Relaxed structures from a DFT study of IrCl(CO) adsorbed on Al/Ir-terminated IrAl(110)

They can include metastable forms and reference structures, such as a clean host or a free molecule. Learned potentials proposed many of the starting structures, and made any amorphous part.

A slab (Al32CClIr33O), relaxed in rev-vdW-DF2 with the first 32 atoms held:
68
Lattice="10.4141 0 0 -3.4714 9.8185 0 0 0 22.5" pbc="T T F"
Ir 0.868 1.227 6
Al 3.471 1.227 6
Ir 6.075 1.227 6
Al 8.678 1.227 6
Al 0 3.682 6
Ir 2.603 3.682 6
Al 5.207 3.682 6
Ir 7.81 3.682 6
Ir -0.868 6.136 6
Al 1.736 6.136 6
Ir 4.339 6.136 6
Al 6.943 6.136 6
Al -1.736 8.591 6
Ir 0.868 8.591 6
Al 3.471 8.591 6
Ir 6.075 8.591 6
Al 0 0 8.126
Ir 2.603 0 8.126
Al 5.207 0 8.126
Ir 7.81 0 8.126
Ir -0.868 2.455 8.126
Al 1.736 2.455 8.126
Ir 4.339 2.455 8.126
Al 6.943 2.455 8.126
Al -1.736 4.909 8.126
Ir 0.868 4.909 8.126
Al 3.471 4.909 8.126
Ir 6.075 4.909 8.126
Ir -2.603 7.364 8.126
Al 0 7.364 8.126
Ir 2.603 7.364 8.126
Al 5.207 7.364 8.126
Ir 0.89 1.212 10.23
Ir 6.072 1.23 10.194
Ir 2.603 3.688 10.198
Ir 7.833 3.666 10.205
Ir -0.872 6.138 10.194
Ir 4.338 6.137 10.194
Ir 0.832 8.616 10.213
Ir 6.069 8.589 10.198
Al 3.469 1.237 10.308
Al 8.682 1.229 10.295
Al -0.001 3.678 10.295
Al 5.222 3.694 10.251
Al 6.936 6.118 10.251
Al 1.738 6.155 10.252
Al -1.746 8.59 10.308
Al 3.455 8.583 10.252
Ir 4.396 2.522 12.262
Ir 9.538 2.461 12.311
Ir 6.079 4.906 12.276
Ir 0.885 4.985 12.259
Ir 7.766 7.288 12.262
Ir 2.584 7.378 12.269
Ir 4.274 9.777 12.259
Ir -0.86 9.813 12.383
Al 5.199 0.016 12.478
Al 6.973 2.461 12.516
Al 1.802 2.611 12.465
Al 8.682 4.878 12.516
Al -0.018 7.366 12.478
Al 6.818 9.703 12.464
Al 3.498 4.967 12.554
Al 5.161 7.32 12.554
Ir 0.867 1.227 14.201
Cl -0.757 9.74 14.878
C -0.395 2.116 15.221
O 9.227 2.672 15.864

A slab (Al32CClIr33O), relaxed in rev-vdW-DF2 with the first 32 atoms held:
68
Lattice="10.4141 0 0 -3.4714 9.8185 0 0 0 22.5" pbc="T T F"
Ir 0.868 1.227 6
Al 3.471 1.227 6
Ir 6.075 1.227 6
Al 8.678 1.227 6
Al 0 3.682 6
Ir 2.603 3.682 6
Al 5.207 3.682 6
Ir 7.81 3.682 6
Ir -0.868 6.136 6
Al 1.736 6.136 6
Ir 4.339 6.136 6
Al 6.943 6.136 6
Al -1.736 8.591 6
Ir 0.868 8.591 6
Al 3.471 8.591 6
Ir 6.075 8.591 6
Al 0 0 8.126
Ir 2.603 0 8.126
Al 5.207 0 8.126
Ir 7.81 0 8.126
Ir -0.868 2.455 8.126
Al 1.736 2.455 8.126
Ir 4.339 2.455 8.126
Al 6.943 2.455 8.126
Al -1.736 4.909 8.126
Ir 0.868 4.909 8.126
Al 3.471 4.909 8.126
Ir 6.075 4.909 8.126
Ir -2.603 7.364 8.126
Al 0 7.364 8.126
Ir 2.603 7.364 8.126
Al 5.207 7.364 8.126
Ir 0.865 1.226 10.199
Ir 6.048 1.246 10.21
Ir 2.589 3.692 10.232
Ir 7.809 3.682 10.194
Ir -0.827 6.108 10.222
Ir 4.338 6.139 10.2
Ir 0.867 8.591 10.194
Ir 6.072 8.593 10.191
Al 3.464 1.234 10.294
Al 8.663 1.218 10.255
Al -0.005 3.67 10.296
Al 5.197 3.686 10.295
Al 1.745 6.144 10.296
Al 6.958 6.147 10.251
Al -1.741 8.572 10.251
Al 3.474 8.608 10.256
Ir 7.804 0.004 12.273
Ir 4.4 2.41 12.329
Ir 9.49 2.406 12.262
Ir 6.125 4.96 12.254
Ir -2.604 7.363 12.268
Ir 2.63 7.431 12.263
Ir -0.899 9.754 12.254
Al 1.666 2.347 12.45
Ir 0.81 4.948 12.387
Al 6.946 2.46 12.514
Al 8.673 4.914 12.516
Al 3.547 5.008 12.452
Al -0.007 7.366 12.516
Al 1.732 9.812 12.513
Al 5.237 7.408 12.553
Al 6.911 9.774 12.553
Ir 2.509 3.744 14.221
C 0.944 4.838 14.515
Cl 4.223 2.533 15.085
O 0.281 5.29 15.386
